Relaxed point defects in HfMo2O8 (P-31c)

Each is one defect in a periodic cell, named by the atoms that it adds and removes. Nearby atoms may have rearranged, and its site needn't be the most stable one. Unless it was free, the lattice is the bulk crystal's, which may come from another functional.

Tc in place of one Mo atom (Hf6Mo11O48Tc, charge -1), loosely relaxed in r2SCAN+rVV10:
66
Lattice="-5.0343 -8.7196 0 -10.0686 0 0 0 0 -11.401" pbc="T T T"
Hf -0.054 -0.019 -11.283
Hf -5.096 -2.857 -11.069
O -10.966 -7.281 -10.699
O -11.061 -4.383 -10.682
O -8.463 -5.76 -10.644
O -5.917 -7.234 -10.167
O -0.947 -1.458 -10.164
O -8.475 -0.029 -10.058
O -5.978 -4.366 -9.995
O -5.974 -1.358 -10.011
O -3.393 -2.921 -9.92
Mo -11.778 -8.498 -9.665
Mo -6.943 -5.842 -9.701
Mo -11.698 -3.046 -9.684
O -8.474 -8.267 -9.137
O -12.874 -6.081 -9.073
O -8.805 -3.193 -9.138
O -11.549 -8.272 -7.997
O -7.236 -5.885 -8.033
O -11.462 -3.311 -8.025
Mo -8.398 -8.614 -7.457
Mo -8.501 -2.964 -7.463
Mo -13.186 -5.876 -7.388
O -4.109 -4.398 -7.195
O -6.726 -2.897 -7.245
O -4.135 -1.473 -7.169
O -1.647 -0.039 -6.975
O -9.184 -1.41 -6.924
O -14.207 -7.236 -6.849
O -9.206 -7.343 -6.51
O -11.689 -5.79 -6.46
O -9.174 -4.307 -6.512
Hf -5.059 -2.982 -6.022
Hf -5.061 -8.67 -5.692
Hf -9.836 -5.82 -5.279
O -5.914 -4.347 -4.911
O -3.308 -3.012 -4.875
O -5.826 -1.423 -4.905
O -5.943 -7.329 -4.573
O -10.848 -1.512 -4.576
O -13.395 -8.654 -4.543
O -8.183 -5.808 -4.307
O -10.865 -7.303 -4.23
O -10.893 -4.376 -4.201
Mo -1.768 -2.882 -3.992
Mo -6.672 -0.133 -4
Tc -6.362 -5.725 -3.776
O -8.076 -2.64 -3.419
O -3.388 -0.453 -3.407
O -4.157 -5.649 -3.301
O -2.061 -2.732 -2.31
O -6.653 -0.437 -2.313
O -6.622 -5.545 -2.132
Mo -3.542 -5.741 -1.682
Mo -8.292 -2.796 -1.746
Mo -3.354 -0.139 -1.742
O -11.826 -5.791 -1.649
O -9.23 -7.299 -1.511
O -9.269 -4.27 -1.494
O -6.706 -8.664 -1.153
O -9.254 -1.423 -1.102
O -14.213 -7.246 -0.973
O -6.727 -2.938 -0.892
O -4.164 -4.36 -0.768
O -4.207 -1.423 -0.829
Hf -10.121 -5.802 -0.435

Tc in place of one Mo atom (Hf18Mo35O144Tc, charge +1), relaxed in r2SCAN+rVV10:
198
Lattice="10.0686 0 -11.401 -5.0343 8.7196 -11.401 5.0343 8.7196 11.401" pbc="T T T"
O 5.924 7.279 -18.325
O 3.356 8.698 -18.263
O 5.816 10.207 -18.263
Hf 5.077 8.654 -17.161
O 4.227 7.276 -15.918
O 6.692 8.78 -15.916
O 4.133 10.201 -15.91
O 7.112 5.998 -14.818
O 1.643 8.305 -14.815
O 6.31 11.878 -14.801
O 3.661 11.896 -13.75
O 8.742 3.171 -13.701
O 2.952 6 -13.696
O -1.622 8.296 -13.696
O 8.436 8.295 -13.698
O 7.987 14.696 -13.694
Mo 6.838 5.881 -13.14
Mo 1.671 8.59 -13.135
Mo 6.614 11.709 -13.129
O 5.886 4.395 -12.878
O 0.869 10.164 -12.883
O 8.379 11.627 -12.9
O 5.837 7.257 -12.591
O 3.362 8.783 -12.588
O 5.9 10.173 -12.571
O 8.373 5.775 -12.235
O 0.809 7.314 -12.232
O 5.904 13.077 -12.233
Hf 5.036 8.718 -11.39
Hf 0.003 5.818 -11.082
Hf 10.068 5.815 -11.082
Hf 5.032 14.536 -11.065
O 6.73 2.952 -10.581
O 4.147 4.35 -10.574
O -0.808 10.135 -10.577
O 9.268 10.141 -10.582
O 1.699 11.672 -10.578
O 9.183 13.068 -10.589
O 9.264 1.474 -10.221
O 4.162 7.286 -10.219
O -3.357 8.674 -10.222
O 6.718 8.683 -10.221
O 4.23 10.193 -10.211
O 9.199 16.001 -10.227
O 9.216 4.335 -9.936
O 1.71 5.814 -9.932
O -0.856 7.29 -9.929
O 9.22 7.297 -9.932
O 4.181 13.051 -9.927
O 6.744 14.528 -9.936
Mo 8.264 2.85 -9.672
Mo 3.471 5.731 -9.668
Mo -1.668 8.857 -9.669
Mo 8.41 8.865 -9.672
Mo 3.228 11.567 -9.66
Mo 8.509 14.448 -9.679
O 6.369 5.548 -9.096
O 1.629 9.156 -9.11
O 7.118 11.454 -9.109
O 7.987 2.734 -7.994
O 3.708 5.543 -7.991
O -1.639 9.154 -7.992
O 8.455 9.159 -7.995
O 2.949 11.455 -7.983
O 8.76 14.271 -8.002
Mo 1.761 2.847 -7.472
Mo 11.754 8.902 -7.459
Mo 11.646 14.42 -7.462
Mo 6.699 0.149 -7.427
Mo 6.6 5.727 -7.421
Mo 1.666 8.862 -7.434
Mo -3.237 11.571 -7.426
Mo 6.842 11.57 -7.433
Mo 1.56 14.455 -7.436
O 0.825 4.333 -7.2
O 10.905 4.335 -7.159
O -1.704 5.797 -7.189
O 0.855 7.294 -7.173
O 10.941 7.316 -7.205
O 5.891 13.058 -7.172
O 3.323 14.539 -7.17
O 5.89 16.024 -7.163
O 8.365 5.795 -7.144
O 5.913 7.282 -6.879
O 3.357 8.678 -6.883
O 5.84 10.196 -6.881
O 3.309 2.961 -6.559
O 5.842 1.431 -6.519
O 5.928 4.342 -6.508
O 0.802 10.137 -6.528
O 10.884 10.156 -6.543
O -1.702 11.675 -6.525
O 8.377 11.677 -6.525
O 0.879 13.074 -6.529
O 10.964 13.057 -6.543
Hf 10.113 5.888 -6.089
Hf 0.002 5.821 -6.026
Hf 5.03 14.53 -6.031
Hf 5.031 8.727 -5.702
Hf 4.944 2.911 -5.435
Hf 0.006 11.628 -5.376
Hf 10.061 11.631 -5.364
O 9.151 4.31 -4.878
O -0.884 4.372 -4.88
O 11.736 5.745 -4.865
O 1.703 5.757 -4.889
O -0.821 7.306 -4.883
O 9.259 7.275 -4.868
O 4.15 13.092 -4.873
O 6.729 14.497 -4.873
O 4.233 16.029 -4.87
O 4.235 7.243 -4.518
O 6.717 8.752 -4.519
O 4.161 10.151 -4.512
O 6.796 2.905 -4.267
O 4.197 1.437 -4.231
O 4.198 4.383 -4.228
O -0.863 10.146 -4.236
O 9.219 10.134 -4.24
O 1.709 11.627 -4.231
O 11.778 11.627 -4.237
O -0.867 13.107 -4.234
O 9.22 13.128 -4.239
Mo -1.562 2.989 -3.975
Tc 8.494 2.984 -4.001
Mo 3.234 5.87 -3.974
Mo 13.285 5.87 -3.971
Mo -1.676 8.584 -3.973
Mo 8.404 8.569 -3.969
Mo 3.472 11.709 -3.967
Mo 8.262 14.609 -3.97
Mo 3.376 17.307 -3.971
O 1.332 3.168 -3.416
O 7.128 5.962 -3.416
O 1.628 8.276 -3.421
O 11.693 8.276 -3.413
O 6.365 11.889 -3.416
O 2.084 14.719 -3.417
O 2.956 5.985 -2.299
O 8.433 8.279 -2.293
O 3.707 11.892 -2.292
Mo 1.565 2.989 -1.738
Mo 6.84 5.872 -1.737
Mo 1.667 8.578 -1.745
Mo 11.731 8.577 -1.736
Mo 6.6 11.71 -1.738
Mo 1.808 14.598 -1.74
O 3.328 2.909 -1.474
O 5.901 4.378 -1.478
O 0.859 10.147 -1.486
O 10.921 10.145 -1.477
O 8.364 11.63 -1.478
O 0.857 13.111 -1.482
O 0.877 1.435 -1.188
O 5.836 7.246 -1.196
O 3.358 8.76 -1.193
O 13.422 8.757 -1.189
O 5.911 10.156 -1.188
O 0.804 15.971 -1.191
O 0.887 4.372 -0.834
O 8.375 5.748 -0.833
O 0.806 7.305 -0.835
O 10.872 7.298 -0.831
O 5.924 13.095 -0.835
O 3.342 14.495 -0.831
Hf 5.03 2.907 -0.32
Hf 0.013 11.627 -0.339
Hf 10.072 11.63 -0.335
Hf -0.001 0.004 -0.007
Hf 5.034 8.722 -0.01
O 4.15 4.356 0.825
O 9.256 10.141 0.821
O 1.707 11.675 0.807
O 4.159 7.292 1.178
O 6.713 8.676 1.173
O 4.24 10.196 1.176
O 1.708 5.819 1.465
O 9.213 7.293 1.472
O 4.19 13.053 1.463
Mo 3.47 5.739 1.73
Mo 8.401 8.863 1.727
Mo 3.237 11.57 1.72
O 2.071 2.736 2.3
O 6.36 5.552 2.289
O 1.646 9.191 2.267
O 11.695 9.153 2.297
O 7.062 11.452 2.255
O 1.349 14.227 2.266
O 3.701 5.561 3.409
O 8.432 9.174 3.402
O 2.955 11.455 3.399
O 5.906 7.292 4.512
O 3.364 8.7 4.499
O 5.809 10.197 4.493
Hf 5.038 8.715 5.704
O 4.215 7.243 6.869
O 6.721 8.773 6.87
O 4.162 10.153 6.876

Tc in place of one Mo atom (Hf18Mo35O144Tc, atomic moments summing to 0.9 μB), loosely relaxed in r2SCAN+rVV10:
198
Lattice="10.0686 0 -11.401 -5.0343 8.7196 -11.401 5.0343 8.7196 11.401" pbc="T T T"
O 5.921 7.287 -18.29
O 3.374 8.673 -18.329
O 5.845 10.201 -18.294
Hf 5.028 8.728 -17.112
O 4.249 7.247 -15.923
O 6.724 8.777 -15.939
O 4.137 10.13 -15.946
Tc 3.627 11.707 -15.268
O 7.094 6.023 -14.799
O 1.671 8.28 -14.793
O 6.003 11.79 -14.743
O 8.738 3.178 -13.683
O 2.977 5.994 -13.682
O -1.621 8.297 -13.686
O 8.426 8.294 -13.694
O 8.001 14.723 -13.686
O 3.514 11.844 -13.598
Mo 6.829 5.898 -13.122
Mo 1.677 8.591 -13.12
Mo 6.541 11.688 -13.099
O 8.32 11.652 -12.999
O 5.875 4.411 -12.874
O 0.853 10.157 -12.885
O 5.834 7.27 -12.537
O 3.359 8.777 -12.533
O 5.924 10.173 -12.424
O 8.369 5.775 -12.23
O 0.809 7.313 -12.225
O 5.897 13.067 -12.194
Hf 10.06 0.012 -11.389
Hf 5.003 8.684 -11.307
Hf -0.021 5.817 -11.09
Hf 10.067 5.829 -11.074
Hf 5.002 14.559 -11.057
O 6.735 2.96 -10.614
O 4.133 4.344 -10.587
O -0.808 10.143 -10.586
O 9.186 10.151 -10.642
O 1.686 11.679 -10.583
O 9.134 13.07 -10.623
O 9.263 1.476 -10.193
O -3.363 8.689 -10.21
O 4.205 10.189 -10.159
O 9.181 16.003 -10.225
O 4.125 7.265 -10.148
O 6.681 8.656 -10.128
O 9.217 4.34 -9.942
O 1.675 5.787 -9.926
O -0.864 7.302 -9.944
O 9.205 7.314 -9.943
O 4.166 13.059 -9.928
O 6.72 14.546 -9.933
Mo 8.254 2.861 -9.68
Mo -1.668 8.871 -9.672
Mo 8.393 8.877 -9.666
Mo 3.206 11.58 -9.65
Mo 8.484 14.449 -9.687
Mo 3.432 5.688 -9.649
O 6.359 5.532 -9.108
O 1.617 9.168 -9.106
O 7.113 11.458 -9.106
O 7.953 2.775 -8.008
O 3.655 5.468 -7.977
O -1.614 9.165 -7.996
O 8.492 9.19 -7.995
O 2.913 11.49 -7.976
O 8.729 14.251 -8.015
Mo 6.709 0.138 -7.448
Mo 1.885 2.855 -7.385
Mo 6.617 5.738 -7.437
Mo 1.665 8.865 -7.431
Mo 11.742 8.866 -7.423
Mo -3.215 11.573 -7.434
Mo 6.839 11.577 -7.428
Mo 1.569 14.462 -7.424
Mo 11.646 14.452 -7.432
O 10.932 4.337 -7.168
O -1.691 5.809 -7.173
O 8.384 5.832 -7.186
O 0.862 7.294 -7.168
O 5.883 13.059 -7.166
O 3.331 14.548 -7.16
O 5.901 16.006 -7.179
O 0.905 4.33 -7.136
O 10.953 7.293 -7.133
O 5.914 7.294 -6.903
O 3.36 8.687 -6.895
O 5.838 10.2 -6.886
O 5.866 1.405 -6.521
O 3.411 2.937 -6.47
O 5.934 4.378 -6.516
O 0.811 10.141 -6.517
O 10.885 10.144 -6.518
O -1.688 11.677 -6.513
O 8.373 11.681 -6.518
O 0.884 13.087 -6.51
O 10.955 13.083 -6.516
Hf 0.018 5.805 -6.023
Hf 10.07 5.806 -6.012
Hf 5.042 14.546 -6.018
Hf 5.039 8.716 -5.708
Hf 0.011 11.632 -5.363
Hf 10.07 11.633 -5.37
Hf 5.159 2.907 -5.314
O -0.889 4.378 -4.865
O 9.179 4.365 -4.877
O 1.718 5.755 -4.87
O -0.798 7.297 -4.869
O 9.272 7.294 -4.851
O 4.153 13.098 -4.867
O 6.736 14.495 -4.864
O 4.245 16.04 -4.866
O 11.771 5.735 -4.849
O 4.243 7.238 -4.53
O 6.719 8.767 -4.531
O 4.167 10.151 -4.522
O 6.905 2.909 -4.303
O 4.236 1.438 -4.194
O 4.228 4.376 -4.203
O -0.845 10.146 -4.231
O 9.22 10.144 -4.233
O 1.724 11.629 -4.228
O 11.779 11.633 -4.224
O -0.856 13.105 -4.216
O 9.216 13.11 -4.221
Mo -1.562 2.993 -3.959
Mo 3.257 5.855 -3.969
Mo 13.312 5.885 -3.964
Mo -1.662 8.579 -3.973
Mo 8.404 8.581 -3.964
Mo 3.487 11.707 -3.966
Mo 8.274 14.601 -3.961
Mo 3.392 17.324 -3.961
O 1.317 3.173 -3.409
O 7.087 6.04 -3.41
O 1.627 8.289 -3.417
O 11.709 8.278 -3.414
O 6.344 11.882 -3.418
O 2.057 14.729 -3.424
O 2.973 5.988 -2.295
O 8.435 8.304 -2.283
O 3.721 11.885 -2.287
Mo 1.55 2.998 -1.731
Mo 6.826 5.889 -1.735
Mo 1.659 8.591 -1.743
Mo 11.73 8.575 -1.737
Mo 6.586 11.71 -1.74
Mo 1.787 14.61 -1.748
O 3.312 2.912 -1.468
O 5.875 4.397 -1.489
O 10.913 10.142 -1.485
O 0.833 10.156 -1.501
O 8.35 11.628 -1.485
O 0.827 13.125 -1.495
O 0.858 1.447 -1.172
O 5.834 7.253 -1.153
O 3.347 8.775 -1.182
O 13.414 8.772 -1.173
O 5.903 10.159 -1.175
O 0.794 15.985 -1.186
O 0.881 4.387 -0.831
O 8.373 5.766 -0.846
O 0.803 7.313 -0.836
O 10.869 7.292 -0.836
O 5.919 13.101 -0.839
O 3.325 14.495 -0.848
Hf -0.041 11.635 -0.38
Hf 5.027 2.916 -0.34
Hf 10.064 11.63 -0.35
Hf 5.019 8.738 0.013
O 4.151 4.363 0.821
O 9.265 10.146 0.821
O 1.638 11.667 0.793
O 4.155 7.298 1.194
O 6.694 8.718 1.207
O 4.193 10.211 1.176
O 4.134 13.062 1.44
O 1.705 5.822 1.471
O 9.182 7.31 1.466
Mo 3.468 5.738 1.734
Mo 8.391 8.891 1.741
Mo 3.177 11.582 1.707
O 2.105 2.745 2.29
O 6.367 5.553 2.3
O 1.612 9.149 2.298
O 11.685 9.17 2.278
O 7.197 11.463 2.335
O 1.329 14.262 2.293
O 3.706 5.549 3.409
O 8.46 9.165 3.419
O 2.904 11.481 3.384
O 5.916 7.301 4.515
O 3.375 8.713 4.511
O 5.891 10.208 4.546
Hf 5.054 8.742 5.701
O 4.243 7.253 6.869
O 6.737 8.79 6.883
O 4.163 10.157 6.893

Tc in place of one Mo atom (Hf6Mo11O48Tc, charge +1), loosely relaxed in HSE06:
66
Lattice="-5.0343 -8.7196 0 -10.0686 0 0 0 0 -11.401" pbc="T T T"
Hf -10.068 -0.001 -11.392
Hf -5.034 -2.904 -11.119
O -10.889 -7.307 -10.539
O -8.353 -5.786 -10.546
O -10.944 -4.372 -10.519
O -5.845 -7.25 -10.217
O -0.861 -1.459 -10.24
O -8.376 -0.039 -10.238
O -5.874 -4.395 -9.985
O -3.325 -2.909 -9.984
O -5.888 -1.438 -9.966
Mo -11.735 -8.609 -9.689
Mo -6.809 -5.864 -9.685
Mo -11.651 -2.978 -9.688
O -8.413 -8.322 -9.068
O -13.142 -5.957 -9.071
O -8.652 -3.18 -9.06
O -11.718 -8.333 -8.028
O -7.059 -5.962 -8.021
O -11.436 -3.124 -8.024
Mo -8.379 -8.554 -7.411
Mo -13.37 -5.857 -7.416
Mo -8.464 -3.009 -7.407
O -4.229 -4.388 -7.104
O -6.73 -2.933 -7.08
O -4.155 -1.393 -7.105
O -9.182 -1.457 -6.887
O -6.71 -8.703 -6.844
O -4.256 -7.234 -6.847
O -9.244 -7.261 -6.57
O -11.799 -5.763 -6.574
O -9.176 -4.376 -6.542
Hf -4.989 -2.832 -6.014
Hf -10.025 -0.067 -5.742
Hf -10.157 -5.807 -5.464
O -5.944 -4.428 -4.83
O -3.35 -2.974 -4.818
O -5.866 -1.45 -4.81
O -13.421 -8.671 -4.534
O -5.926 -7.223 -4.517
O -10.907 -1.454 -4.538
O -10.904 -7.303 -4.296
O -8.295 -5.825 -4.319
O -10.9 -4.318 -4.282
Tc -6.623 -5.753 -4.015
Mo -1.785 -2.852 -3.985
Mo -6.704 -0.119 -3.985
O -3.691 -5.608 -3.363
O -8.04 -2.768 -3.373
O -3.384 -0.376 -3.371
O -6.45 -5.588 -2.387
O -2.013 -2.76 -2.328
O -6.679 -0.357 -2.328
Mo -3.436 -5.744 -1.702
Mo -8.29 -2.85 -1.708
Mo -3.364 -0.113 -1.706
O -9.199 -7.279 -1.432
O -11.758 -5.81 -1.429
O -9.21 -4.33 -1.413
O -6.72 -8.673 -1.165
O -9.254 -1.462 -1.181
O -14.242 -7.252 -1.147
O -4.17 -4.361 -0.881
O -6.735 -2.948 -0.868
O -4.215 -1.412 -0.859
Hf -10.061 -5.816 -0.27

Tc in place of one Mo atom (Hf6Mo11O48Tc, atomic moments summing to 0.9 μB), loosely relaxed in HSE06:
66
Lattice="-5.0343 -8.7196 0 -10.0686 0 0 0 0 -11.401" pbc="T T T"
Hf -0.056 -0.013 -11.282
Hf -5.098 -2.868 -11.148
O -10.978 -7.281 -10.639
O -8.455 -5.778 -10.602
O -11.039 -4.373 -10.625
O -5.936 -7.233 -10.176
O -0.935 -1.475 -10.18
O -5.962 -4.371 -10.056
O -5.975 -1.388 -10.066
O -8.463 -0.011 -10.082
O -3.405 -2.919 -9.99
Mo -11.776 -8.555 -9.694
Mo -6.914 -5.825 -9.721
Mo -11.732 -3.027 -9.707
O -8.466 -8.348 -9.078
O -8.693 -3.168 -9.069
O -12.969 -6.009 -9.029
O -7.178 -5.856 -8.066
O -11.521 -3.262 -8.06
O -11.578 -8.33 -8.042
Mo -8.384 -8.614 -7.419
Mo -13.232 -5.855 -7.369
Mo -8.452 -2.972 -7.415
O -4.133 -4.393 -7.11
O -6.703 -2.894 -7.13
O -4.125 -1.453 -7.087
O -9.171 -1.434 -6.905
O -1.65 -0.008 -6.931
O -14.218 -7.225 -6.837
O -9.215 -7.316 -6.56
O -11.698 -5.79 -6.496
O -9.188 -4.314 -6.536
Hf -5.01 -2.93 -5.968
Hf -15.086 -8.714 -5.726
Hf -9.935 -5.819 -5.363
O -5.906 -4.375 -4.842
O -3.303 -3.008 -4.81
O -5.826 -1.444 -4.812
O -13.377 -8.665 -4.572
O -5.916 -7.313 -4.563
O -10.86 -1.496 -4.589
O -8.185 -5.822 -4.372
O -10.86 -7.307 -4.274
O -10.873 -4.359 -4.245
Mo -1.737 -2.876 -3.997
Mo -6.675 -0.115 -4.001
Tc -6.458 -5.763 -3.891
O -8.157 -2.652 -3.384
O -3.343 -0.384 -3.373
O -4.064 -5.707 -3.319
O -1.965 -2.741 -2.336
O -6.684 -0.356 -2.336
O -6.61 -5.635 -2.249
Mo -3.538 -5.764 -1.694
Mo -8.334 -2.806 -1.724
Mo -3.355 -0.106 -1.719
O -11.837 -5.799 -1.584
O -9.235 -7.287 -1.47
O -9.272 -4.281 -1.447
O -6.725 -8.665 -1.126
O -9.251 -1.425 -1.087
O -14.233 -7.238 -0.977
O -6.745 -2.944 -0.954
O -4.177 -4.359 -0.859
O -4.207 -1.418 -0.885
Hf -10.129 -5.806 -0.377

Tc in place of one Mo atom (Hf6Mo11O48Tc, charge -1), loosely relaxed in HSE06:
66
Lattice="-5.0343 -8.7196 0 -10.0686 0 0 0 0 -11.401" pbc="T T T"
Hf -0.056 -0.018 -11.287
Hf -5.098 -2.86 -11.125
O -10.98 -7.278 -10.649
O -8.464 -5.777 -10.594
O -11.048 -4.382 -10.627
O -5.937 -7.234 -10.192
O -0.941 -1.475 -10.198
O -5.968 -4.373 -10.059
O -5.979 -1.373 -10.067
O -8.468 -0.019 -10.083
O -3.398 -2.916 -9.983
Mo -11.782 -8.537 -9.688
Mo -6.918 -5.831 -9.722
Mo -11.722 -3.029 -9.704
O -8.477 -8.355 -9.104
O -8.742 -3.144 -9.1
O -12.938 -6.038 -9.043
O -7.168 -5.867 -8.07
O -11.509 -3.25 -8.059
O -11.576 -8.331 -8.04
Mo -8.397 -8.639 -7.436
Mo -13.208 -5.863 -7.374
Mo -8.477 -2.949 -7.438
O -6.723 -2.874 -7.179
O -4.113 -4.393 -7.139
O -4.137 -1.464 -7.106
O -1.658 -0.046 -6.964
O -9.18 -1.425 -6.91
O -14.199 -7.233 -6.841
O -9.208 -7.335 -6.567
O -9.189 -4.3 -6.555
O -11.697 -5.789 -6.503
Hf -5.058 -2.992 -5.964
Hf -5.063 -8.661 -5.695
Hf -9.819 -5.82 -5.316
O -5.91 -4.343 -4.87
O -3.298 -2.999 -4.832
O -5.827 -1.429 -4.842
O -13.378 -8.673 -4.567
O -5.936 -7.34 -4.585
O -10.853 -1.519 -4.596
O -10.866 -7.301 -4.281
O -8.189 -5.809 -4.34
O -10.885 -4.375 -4.249
Mo -1.739 -2.891 -4.013
Mo -6.671 -0.109 -4.017
Tc -6.369 -5.747 -3.772
O -8.152 -2.66 -3.377
O -3.369 -0.391 -3.369
O -4.092 -5.69 -3.286
O -1.989 -2.746 -2.347
O -6.67 -0.368 -2.346
O -6.652 -5.604 -2.156
Mo -3.528 -5.755 -1.675
Mo -8.324 -2.802 -1.721
Mo -3.356 -0.115 -1.72
O -11.832 -5.796 -1.588
O -9.236 -7.299 -1.451
O -9.275 -4.269 -1.426
O -6.717 -8.669 -1.142
O -9.244 -1.418 -1.095
O -14.22 -7.233 -0.963
O -6.734 -2.928 -0.941
O -4.2 -1.426 -0.874
O -4.167 -4.356 -0.831
Hf -10.126 -5.805 -0.377
